Relaxed structures: Sr3SiO

In Sr3SiO, a fraction x of the Si atoms was replaced by Ge. Every composition used one cell of 10 atoms with 2 of these sites, and the atoms and the lattice relaxed.

Sr3SiO (Imma), relaxed in AM05 (VASP):
{"group": "Imma", "cell": {"a": 7.07, "b": 10.021, "c": 7.109}, "sites": [["O", "4a", 0, 0, 0], ["Si", "4e", 0, 0.25, 0.5052], ["Sr", "4e", 0, 0.25, 0.0633], ["Sr", "8g", 0.25, 0.033, 0.75]]}

Sr3SiO (Imma), relaxed in HISS (our DFT code):
{"group": "Imma", "cell": {"a": 7.082, "b": 10.037, "c": 7.118}, "sites": [["O", "4a", 0, 0, 0], ["Si", "4e", 0, 0.25, 0.5034], ["Sr", "4e", 0, 0.25, 0.0568], ["Sr", "8g", 0.25, 0.0294, 0.75]]}

Sr6SiGeO2 (Imm2), relaxed in HSE06 (our DFT code):
{"group": "Imm2", "cell": {"a": 7.113, "b": 10.084, "c": 7.149}, "sites": [["Ge", "2a", 0, 0, 0.5041], ["O", "4d", 0, 0.25, 0], ["Si", "2b", 0, 0.5, 0.4955], ["Sr", "2a", 0, 0, 0.0596], ["Sr", "2b", 0, 0.5, 0.9394], ["Sr", "8e", 0.2497, 0.2812, 0.2504]]}

Sr6SiGeO2 (Imm2), relaxed in PBEsol (our DFT code):
{"group": "Imm2", "cell": {"a": 7.046, "b": 9.983, "c": 7.086}, "sites": [["Ge", "2a", 0, 0, 0.5046], ["O", "4d", 0, 0.25, 0], ["Si", "2b", 0, 0.5, 0.4952], ["Sr", "2a", 0, 0, 0.0619], ["Sr", "2b", 0, 0.5, 0.9376], ["Sr", "8e", 0.2498, 0.2823, 0.2502]]}

Sr6SiGeO2 (Imm2), relaxed in AM05 (VASP):
{"group": "Imm2", "cell": {"a": 7.083, "b": 10.037, "c": 7.119}, "sites": [["Ge", "2a", 0, 0, 0.5049], ["O", "4d", 0, 0.25, 0], ["Si", "2b", 0, 0.5, 0.4946], ["Sr", "2a", 0, 0, 0.0626], ["Sr", "2b", 0, 0.5, 0.9365], ["Sr", "8e", 0.2497, 0.2829, 0.2503]]}

Sr6SiGeO2 (Imm2), relaxed in HISS (our DFT code):
{"group": "Imm2", "cell": {"a": 7.092, "b": 10.049, "c": 7.127}, "sites": [["Ge", "2a", 0, 0, 0.5033], ["O", "4d", 0, 0.25, 0], ["Si", "2b", 0, 0.5, 0.4965], ["Sr", "2a", 0, 0, 0.0562], ["Sr", "2b", 0, 0.5, 0.943], ["Sr", "8e", 0.2497, 0.2793, 0.2503]]}

Sr3GeO (Imma), relaxed in AM05 (VASP):
{"group": "Imma", "cell": {"a": 7.096, "b": 10.054, "c": 7.13}, "sites": [["Ge", "4e", 0, 0.25, 0.5051], ["O", "4a", 0, 0, 0], ["Sr", "4e", 0, 0.25, 0.0627], ["Sr", "8g", 0.25, 0.0326, 0.75]]}

Sr3GeO (Imma), relaxed in HISS (our DFT code):
{"group": "Imma", "cell": {"a": 7.101, "b": 10.063, "c": 7.135}, "sites": [["Ge", "4e", 0, 0.25, 0.5034], ["O", "4a", 0, 0, 0], ["Sr", "4e", 0, 0.25, 0.0563], ["Sr", "8g", 0.25, 0.0291, 0.75]]}
